Relaxed crystal structures

CeFe4Sb12 (Im-3), relaxed in r2SCAN:
{"group": "Im-3", "cell": {"a": 9.136}, "sites": [["Ce", "2a", 0, 0, 0], ["Fe", "8c", 0.25, 0.25, 0.25], ["Sb", "24g", 0, 0.1617, 0.3356]]}

CeFe4Al8 (I4/mmm), relaxed in r2SCAN:
{"group": "I4/mmm", "cell": {"a": 8.799, "c": 4.982}, "sites": [["Ce", "2a", 0, 0, 0], ["Fe", "8f", 0.25, 0.25, 0.25], ["Al", "8i", 0.3451, 0, 0], ["Al", "8j", 0.2769, 0.5, 0]]}

CeFe4Al8 (I4/mmm), relaxed in PBE:
{"group": "I4/mmm", "cell": {"a": 8.763, "c": 5.017}, "sites": [["Ce", "2a", 0, 0, 0], ["Fe", "8f", 0.25, 0.25, 0.25], ["Al", "8i", 0.3428, 0, 0], ["Al", "8j", 0.2783, 0.5, 0]]}

CeFe10Si2 (C2/m), relaxed in r2SCAN:
{"group": "I2/m", "cell": {"a": 8.522, "b": 8.406, "c": 4.744, "beta": 90.12}, "sites": [["Ce", "2a", 0, 0, 0], ["Si", "4e", 0.25, 0.25, 0.25], ["Fe", "4f", 0.25, 0.25, 0.75], ["Fe", "4i", 0.3591, 0, -0.0019], ["Fe", "4g", 0, 0.3596, 0], ["Fe", "4i", 0.2299, 0, 0.4989], ["Fe", "4h", 0.5, 0.2711, 0]]}

Ce2Fe15Ga2 (R-3m), relaxed in r2SCAN:
{"group": "R-3m", "cell": {"a": 8.6, "c": 12.602}, "sites": [["Ce", "6c", 0, 0, 0.3493], ["Ga", "6c", 0, 0, 0.103], ["Fe", "9d", 0.5, 0, 0.5], ["Fe", "18f", 0.2989, 0, 0], ["Fe", "18h", 0.4999, 0.5001, 0.1592]]}

Ce2Fe15Ga2 (R-3m), relaxed in PBE:
{"group": "R-3m", "cell": {"a": 8.409, "c": 12.672}, "sites": [["Ce", "6c", 0, 0, 0.3478], ["Ga", "6c", 0, 0, 0.1015], ["Fe", "9d", 0.5, 0, 0.5], ["Fe", "18f", 0.3039, 0, 0], ["Fe", "18h", 0.5002, 0.4998, 0.1587]]}

CeMo2Fe10 (Immm), relaxed in r2SCAN:
{"group": "Immm", "cell": {"a": 8.673, "b": 8.531, "c": 4.84}, "sites": [["Ce", "2a", 0, 0, 0], ["Fe", "8k", 0.25, 0.25, 0.25], ["Mo", "4e", 0.3638, 0, 0], ["Fe", "4g", 0, 0.355, 0], ["Fe", "4f", 0.2673, 0.5, 0], ["Fe", "4h", 0, 0.2021, 0.5]]}

CeFe3Si2 (P6/mmm), relaxed in r2SCAN:
{"group": "P6/mmm", "cell": {"a": 5.193, "c": 3.771}, "sites": [["Ce", "1a", 0, 0, 0], ["Si", "2c", "1/3", "2/3", 0], ["Fe", "3g", 0.5, 0, 0.5]]}

CeFe3Si2 (P6/mmm), no spin, relaxed in r2SCAN:
{"group": "P6/mmm", "cell": {"a": 5.268, "c": 3.446}, "sites": [["Ce", "1a", 0, 0, 0], ["Si", "2c", "1/3", "2/3", 0], ["Fe", "3g", 0.5, 0, 0.5]]}

CeFe8Si4 (I4/mmm), relaxed in r2SCAN:
{"group": "I4/mmm", "cell": {"a": 8.342, "c": 4.845}, "sites": [["Ce", "2a", 0, 0, 0], ["Si", "8f", 0.25, 0.25, 0.25], ["Fe", "8i", 0.3617, 0, 0], ["Fe", "8j", 0.2796, 0.5, 0]]}

CeFe8Al4 (I4/mmm), relaxed in r2SCAN:
{"group": "I4/mmm", "cell": {"a": 8.736, "c": 4.828}, "sites": [["Ce", "2a", 0, 0, 0], ["Fe", "8f", 0.25, 0.25, 0.25], ["Fe", "8i", 0.3549, 0, 0], ["Al", "8j", 0.2581, 0.5, 0]]}

CeFe8Co4 (I4/mmm), relaxed in r2SCAN:
{"group": "I4/mmm", "cell": {"a": 8.512, "c": 4.674}, "sites": [["Ce", "2a", 0, 0, 0], ["Co", "8f", 0.25, 0.25, 0.25], ["Fe", "8i", 0.3602, 0, 0], ["Fe", "8j", 0.2682, 0.5, 0]]}

CeFe10Al2 (C2/m), relaxed in r2SCAN:
{"group": "I2/m", "cell": {"a": 8.619, "b": 8.486, "c": 4.861, "beta": 90.84}, "sites": [["Ce", "2a", 0, 0, 0], ["Al", "4e", 0.25, 0.25, 0.25], ["Fe", "4f", 0.25, 0.25, 0.75], ["Fe", "4i", 0.3604, 0, -0.0048], ["Fe", "4g", 0, 0.3612, 0], ["Fe", "4i", 0.2323, 0, 0.5152], ["Fe", "4h", 0.5, 0.2672, 0]]}

CeFe8Ni4 (I4/mmm), relaxed in r2SCAN:
{"group": "I4/mmm", "cell": {"a": 8.384, "c": 4.792}, "sites": [["Ce", "2a", 0, 0, 0], ["Ni", "8f", 0.25, 0.25, 0.25], ["Fe", "8i", 0.3597, 0, 0], ["Fe", "8j", 0.2676, 0.5, 0]]}

CeFe8Rh4 (I4/mmm), relaxed in r2SCAN:
{"group": "I4/mmm", "cell": {"a": 8.535, "c": 5.245}, "sites": [["Ce", "2a", 0, 0, 0], ["Rh", "8f", 0.25, 0.25, 0.25], ["Fe", "8i", 0.3591, 0, 0], ["Fe", "8j", 0.2696, 0.5, 0]]}

CeFe4Ni8 (I4/mmm), relaxed in r2SCAN:
{"group": "I4/mmm", "cell": {"a": 8.267, "c": 4.684}, "sites": [["Ce", "2a", 0, 0, 0], ["Ni", "8f", 0.25, 0.25, 0.25], ["Fe", "8i", 0.3597, 0, 0], ["Ni", "8j", 0.2769, 0.5, 0]]}

CeFe2Si2 (I4/mmm), relaxed in r2SCAN:
{"group": "I4/mmm", "cell": {"a": 3.941, "c": 10.59}, "sites": [["Ce", "2a", 0, 0, 0], ["Fe", "4d", 0, 0.5, 0.25], ["Si", "4e", 0, 0, 0.3832]]}

CeFe2Si2 (I4/mmm), no spin, relaxed in r2SCAN:
{"group": "I4/mmm", "cell": {"a": 3.998, "c": 9.441}, "sites": [["Ce", "2a", 0, 0, 0], ["Fe", "4d", 0, 0.5, 0.25], ["Si", "4e", 0, 0, 0.3617]]}

CeFe8Ni4 (I4/mmm), relaxed in r2SCAN:
{"group": "I4/mmm", "cell": {"a": 8.416, "c": 4.725}, "sites": [["Ce", "2a", 0, 0, 0], ["Fe", "8f", 0.25, 0.25, 0.25], ["Fe", "8i", 0.36, 0, 0], ["Ni", "8j", 0.2767, 0.5, 0]]}

CeFe8Ni4 (C2/m), relaxed in r2SCAN:
{"group": "I2/m", "cell": {"a": 8.434, "b": 8.443, "c": 4.717, "beta": 90.26}, "sites": [["Ce", "2a", 0, 0, 0], ["Ni", "4e", 0.25, 0.25, 0.25], ["Fe", "4f", 0.25, 0.25, 0.75], ["Fe", "4i", 0.3614, 0, 0.016], ["Fe", "4g", 0, 0.3596, 0], ["Ni", "4i", 0.2277, 0, 0.512], ["Fe", "4h", 0.5, 0.2745, 0]]}
